Relaxed structures: Pca21 HfO2(100) on P42/nmc ZrO2(001)

1 cell of HfO2(100) on 2 of ZrO2(001), with [001] along [110]; the film is strained by +1.4% and +1.0% in the plane and −0.7% along its normal. The learned potential PET-MAD placed the film on the substrate, for up to three pairs of terminations. DFT then relaxed up to 6 Å on each side of the interface, with the rest of the substrate held and the rest of the film rigid, and the same atoms of each slab alone.

The strained slab of Pca21 HfO2(100) alone (14 Hf and 28 O atoms), relaxed in r2SCAN+rVV10:
42
Lattice="3.5958 3.5958 0 -3.5958 3.5958 0 0 0 30.72" pbc="T T F"
O 1.812 3.69 6.51
O -1.859 3.53 6.712
Hf 0.06 3.634 7.437
Hf 3.545 3.636 7.603
O -0.387 5.362 8.287
O -0.044 1.925 8.518
O 1.713 3.729 9.072
O -2.276 3.525 9.412
Hf 1.747 1.891 9.995
Hf 1.807 5.38 10.307
O -0.138 4.857 10.884
O 0.103 1.723 11.286
O 1.904 3.501 11.607
O -1.952 3.006 12.073
Hf 0.04 3.586 12.6
Hf -0.078 0.111 12.932
O -0.657 5.303 13.462
O -0.156 1.979 13.979
O 1.64 3.779 14.146
O -2.453 3.504 14.664
Hf 1.72 1.909 15.193
Hf -1.757 1.789 15.526
O -0.153 4.806 16.053
O 0.116 1.705 16.573
O 1.914 3.502 16.739
O -1.952 3.006 17.259
Hf 0.04 3.586 17.786
Hf -0.078 0.111 18.118
O -0.657 5.303 18.648
O -0.155 1.968 19.111
O 1.655 3.765 19.434
O -2.391 3.522 19.833
Hf 1.711 1.871 20.413
Hf -1.778 1.809 20.727
O -0.142 5.005 21.323
O 0.061 1.788 21.648
O 1.85 3.619 22.208
O -1.901 3.279 22.439
Hf -0.032 3.607 23.124
Hf -0.038 0.113 23.291
O -0.136 5.399 24.031
O 0.016 1.873 24.218
